Relaxed point defects in RuP2O6 (C2/c)

Each is one defect in a periodic cell, named by the atoms that it adds and removes. Nearby atoms may have rearranged, and its site needn't be the most stable one. Unless it was free, the lattice is the bulk crystal's, which may come from another functional.

One interstitial H atom (HO72P24Ru12, charge +1), loosely relaxed in r2SCAN+rVV10:
109
Lattice="-4.5653 0 8.8281 6.9631 0 8.9697 -5.7642 12.4554 -0.0708" pbc="T T T"
O -0.941 2.139 0.768
O -3.285 8.839 1.321
O -5.596 11.486 1.272
P -4.422 12.419 1.758
Ru -1.181 3.674 2.236
P -3.607 8.355 2.662
O -4.902 7.586 2.779
O 1.037 0.506 3.146
O -2.428 7.408 3.167
O -1.372 2.126 3.681
O -1.385 5.163 3.655
O -3.669 9.509 3.765
P -2.017 6.329 4.263
Ru 0.588 2.055 4.465
P -2.564 1.948 4.611
P -2.535 10.264 4.588
O -6.628 11.245 4.98
O -0.9 7.082 5.102
O 2.562 2.042 5.221
O -3.224 6.151 5.18
O -3.137 11.444 5.195
O -3.192 3.095 5.261
O -2.138 0.86 5.699
O -5.598 7.742 5.725
O -2.147 9.18 5.699
O 0.161 3.592 5.785
O 0.328 9.031 6.045
O 0.34 0.716 6.055
P -6.706 12.377 6.101
P -0.957 8.25 6.191
Ru -3.443 4.648 6.624
Ru 2.353 0.49 6.686
P -0.132 4.096 7.124
P -5.896 8.255 7.059
O -7.181 9.037 7.186
O 4.389 0.78 7.301
O -1.431 4.869 7.253
O -7.011 11.877 7.439
O -1.253 7.757 7.539
O -4.698 9.185 7.536
O 1.051 5.037 7.597
O -3.66 11.435 8.035
O 2.112 2.046 8.128
O -3.66 6.206 8.057
O 2.066 7.289 8.101
O -0.213 2.955 8.241
O -5.979 7.109 8.177
O -3.525 3.19 8.296
O -0.108 11.408 8.282
P -4.283 10.264 8.641
P 1.454 6.116 8.71
P -4.289 1.917 8.752
Ru -7.431 10.357 8.793
Ru 4.06 2.1 8.918
Ru -1.701 6.21 8.851
P -4.855 6.357 8.998
P 0.919 2.185 9.064
H -3.007 3.701 9.07
P 0.941 10.491 9.059
O -3.189 1.136 9.529
O 2.58 5.352 9.531
O -3.158 9.494 9.46
O -5.433 5.159 9.605
O 0.253 6.241 9.64
O 0.23 9.34 9.604
O -5.475 10.404 9.578
O 0.292 1.017 9.673
O -2.267 4.511 10.062
O -4.443 7.426 10.104
O 1.32 3.268 10.169
O 3.662 0.588 10.291
O -1.967 7.554 10.444
O -7.686 11.692 10.41
O 3.797 3.431 10.515
P 2.509 4.212 10.646
P -3.241 8.361 10.578
Ru -5.679 11.947 11.028
Ru 0.054 7.83 11.059
P -2.442 4.153 11.516
P 3.365 0.064 11.624
O -3.732 3.4 11.699
O -3.675 11.722 11.677
O -3.538 8.867 11.917
O -1.237 3.254 11.985
O 2.214 4.714 11.985
O -1.198 11.594 12.029
O -0.19 1.011 12.507
O -2.442 5.398 12.476
O -0.138 6.303 12.521
O -0.176 9.333 12.485
O -5.904 10.401 12.485
O 3.277 1.201 12.746
P -0.81 2.176 13.119
P -0.794 10.493 13.118
Ru 1.794 6.235 13.337
Ru -3.945 10.387 13.276
P -1.354 6.13 13.412
O 0.315 2.956 13.919
O -2.022 7.262 14.042
O -1.984 10.337 14.052
O -0.986 5.01 14.489
O -4.277 11.955 14.636
O 1.503 4.89 14.927
P 0.215 4.106 15.026
Ru -2.22 8.783 15.494
P 1.122 0.026 16.015
O -0.106 3.615 16.366
O 2.31 1.086 16.454
O -2.43 10.33 16.965

One interstitial H atom (HO72P24Ru12, charge -1), loosely relaxed in r2SCAN+rVV10:
109
Lattice="-4.5653 0 8.8281 6.9631 0 8.9697 -5.7642 12.4554 -0.0708" pbc="T T T"
O -0.918 2.07 0.785
O -5.608 11.575 1.203
O -3.274 8.843 1.312
Ru -1.14 3.647 2.201
H -3.237 5.41 2.282
P -3.587 8.342 2.649
O -4.866 7.55 2.764
O 1.062 0.564 3.079
O -2.369 7.458 3.168
O -1.355 2.095 3.648
O -1.277 5.198 3.623
O -3.686 9.505 3.743
P -1.97 6.33 4.236
Ru 0.601 2.07 4.444
P -2.551 1.954 4.575
P -2.557 10.267 4.566
O -6.642 11.256 4.983
O -3.185 6.131 5.124
O -0.873 7.096 5.096
O 2.553 2.049 5.234
O -3.177 3.122 5.182
O -3.18 11.429 5.185
O -2.144 0.883 5.693
O -5.518 7.75 5.734
O -2.153 9.183 5.671
O 0.119 3.584 5.786
O 0.336 0.723 6.036
O 0.319 9.045 6.052
P -6.713 12.404 6.096
P -0.964 8.257 6.18
Ru -3.431 4.627 6.613
Ru 2.346 0.5 6.687
P -0.141 4.074 7.145
P -5.872 8.248 7.06
O -7.166 9.021 7.177
O 4.358 0.731 7.328
O -1.44 4.851 7.278
O -7.018 11.89 7.429
O 1.018 5.081 7.549
O -1.289 7.772 7.519
O -4.69 9.189 7.559
O -3.65 6.188 8.05
O -3.641 11.429 8.032
O 2.153 2.022 8.11
O -3.715 3.147 8.056
O 1.992 7.326 8.091
O -0.162 2.947 8.24
O -5.965 7.104 8.173
O -0.189 11.261 8.25
P -4.306 1.962 8.663
P 1.447 6.11 8.7
P -4.278 10.275 8.653
Ru -7.432 10.372 8.782
Ru -1.692 6.219 8.855
Ru 4.073 2.073 8.953
P -4.836 6.334 8.986
P 1.019 2.262 9.133
P 0.941 10.497 9.066
O -3.15 1.202 9.453
O 2.589 5.387 9.453
O -3.157 9.509 9.482
O -5.451 5.171 9.609
O 0.251 6.258 9.642
O -5.476 10.436 9.575
O 0.377 1.047 9.678
O 0.322 9.332 9.684
O 1.447 3.328 10.114
O -4.425 7.422 10.088
O -2.11 4.707 10.217
O 3.674 0.525 10.278
O -7.693 11.737 10.358
O -1.947 7.577 10.453
P -3.213 0.063 10.566
O 3.832 3.364 10.569
P -3.235 8.352 10.579
P 2.777 4.491 10.835
Ru -5.684 11.99 11.02
Ru 0.069 7.803 11.097
P 3.362 0.043 11.618
P -2.397 4.201 11.556
O -3.677 3.412 11.684
O -3.687 11.716 11.681
O -3.546 8.849 11.919
O -1.201 3.279 12.044
O 1.845 4.58 12.026
O -1.208 11.554 12.02
O -0.19 1.02 12.537
O -0.177 9.315 12.532
O -5.925 10.42 12.47
O -0.173 6.289 12.567
O 3.29 1.175 12.737
O -2.486 5.35 12.665
P -0.806 2.193 13.144
P -0.802 10.487 13.134
Ru 1.797 6.188 13.32
Ru -3.966 10.377 13.272
P -1.364 6.115 13.49
O 0.306 2.931 13.999
O -2.002 7.274 14.105
O -2.002 10.345 14.057
O -0.952 5.033 14.59
O -4.374 11.896 14.632
O 1.52 4.874 14.94
P 0.236 4.094 15.086
Ru -2.235 8.8 15.51
P -4.69 12.408 15.964
O -0.061 3.611 16.432
O 2.269 0.887 16.513
O -2.43 10.349 16.963

One interstitial H atom (HO72P24Ru12, atomic moments summing to 1 μB), loosely relaxed in r2SCAN+rVV10:
109
Lattice="-4.5653 0 8.8281 6.9631 0 8.9697 -5.7642 12.4554 -0.0708" pbc="T T T"
O -0.926 2.093 0.768
O -5.61 11.573 1.206
O -3.289 8.847 1.314
Ru -1.138 3.651 2.199
H -3.225 5.412 2.274
P -3.59 8.347 2.655
O -4.866 7.544 2.777
O 1.06 0.567 3.081
O -2.372 7.457 3.166
O -1.354 2.106 3.647
O -1.277 5.197 3.619
O -3.689 9.508 3.75
P -1.969 6.332 4.23
Ru 0.599 2.076 4.44
P -2.549 1.956 4.578
P -2.561 10.272 4.572
O -6.643 11.259 4.974
O -3.195 6.115 5.107
O -0.884 7.093 5.101
O 2.546 2.031 5.231
O -3.176 3.127 5.18
O -3.184 11.437 5.192
O -2.136 0.888 5.692
O -5.526 7.733 5.733
O -2.155 9.188 5.677
O 0.124 3.584 5.785
O 0.342 0.721 6.03
O 0.317 9.045 6.045
P -6.709 12.399 6.091
P -0.967 8.26 6.18
Ru -3.428 4.625 6.611
Ru 2.347 0.501 6.696
P -0.136 4.075 7.144
P -5.876 8.241 7.06
O -7.17 9.013 7.177
O -1.439 4.847 7.281
O 4.352 0.726 7.351
O -7.009 11.885 7.426
O 1.02 5.082 7.55
O -1.286 7.771 7.521
O -4.693 9.187 7.549
O -3.648 11.43 8.025
O 2.166 1.994 8.14
O -3.705 3.149 8.052
O -3.643 6.175 8.057
O 1.995 7.33 8.083
O -0.147 2.944 8.239
O -5.959 7.097 8.173
O -0.188 11.257 8.255
P -4.283 10.272 8.645
P -4.3 1.963 8.656
P 1.444 6.119 8.692
Ru -7.435 10.371 8.78
Ru -1.69 6.223 8.855
Ru 4.073 2.072 8.956
P -4.833 6.333 8.993
P 1.013 2.262 9.148
P 0.942 10.491 9.072
O -3.16 1.205 9.458
O 2.583 5.398 9.455
O -3.162 9.51 9.474
O -5.447 5.165 9.613
O 0.247 6.27 9.635
O -5.48 10.44 9.567
O 0.37 1.051 9.692
O 0.322 9.326 9.69
O 1.461 3.328 10.121
O -4.421 7.418 10.092
O -2.103 4.711 10.215
O 3.674 0.541 10.275
O -1.944 7.582 10.447
O -7.694 11.738 10.357
O 3.85 3.381 10.544
P -3.217 0.06 10.57
P -3.233 8.358 10.576
P 2.782 4.504 10.824
Ru -5.689 11.988 11.017
Ru 0.067 7.802 11.1
P 3.364 0.047 11.617
P -2.393 4.205 11.555
O -3.679 3.423 11.681
O -3.689 11.726 11.672
O -3.54 8.857 11.916
O -1.206 3.272 12.045
O 1.86 4.587 12.03
O -1.209 11.555 12.009
O -0.193 1.012 12.534
O -0.178 9.313 12.529
O -5.931 10.428 12.473
O -0.159 6.295 12.589
O 3.295 1.181 12.732
O -2.474 5.351 12.664
P -0.81 2.185 13.139
P -0.804 10.488 13.127
Ru 1.801 6.178 13.325
Ru -3.97 10.383 13.268
P -1.363 6.113 13.501
O 0.298 2.922 14.002
O -2.005 10.349 14.05
O -2.001 7.272 14.112
O -0.953 5.027 14.601
O -4.393 11.898 14.632
O 1.518 4.862 14.944
P 0.231 4.082 15.087
Ru -2.238 8.803 15.506
P -4.692 12.401 15.971
O -0.057 3.592 16.437
O 2.262 0.891 16.512
O -2.431 10.344 16.965
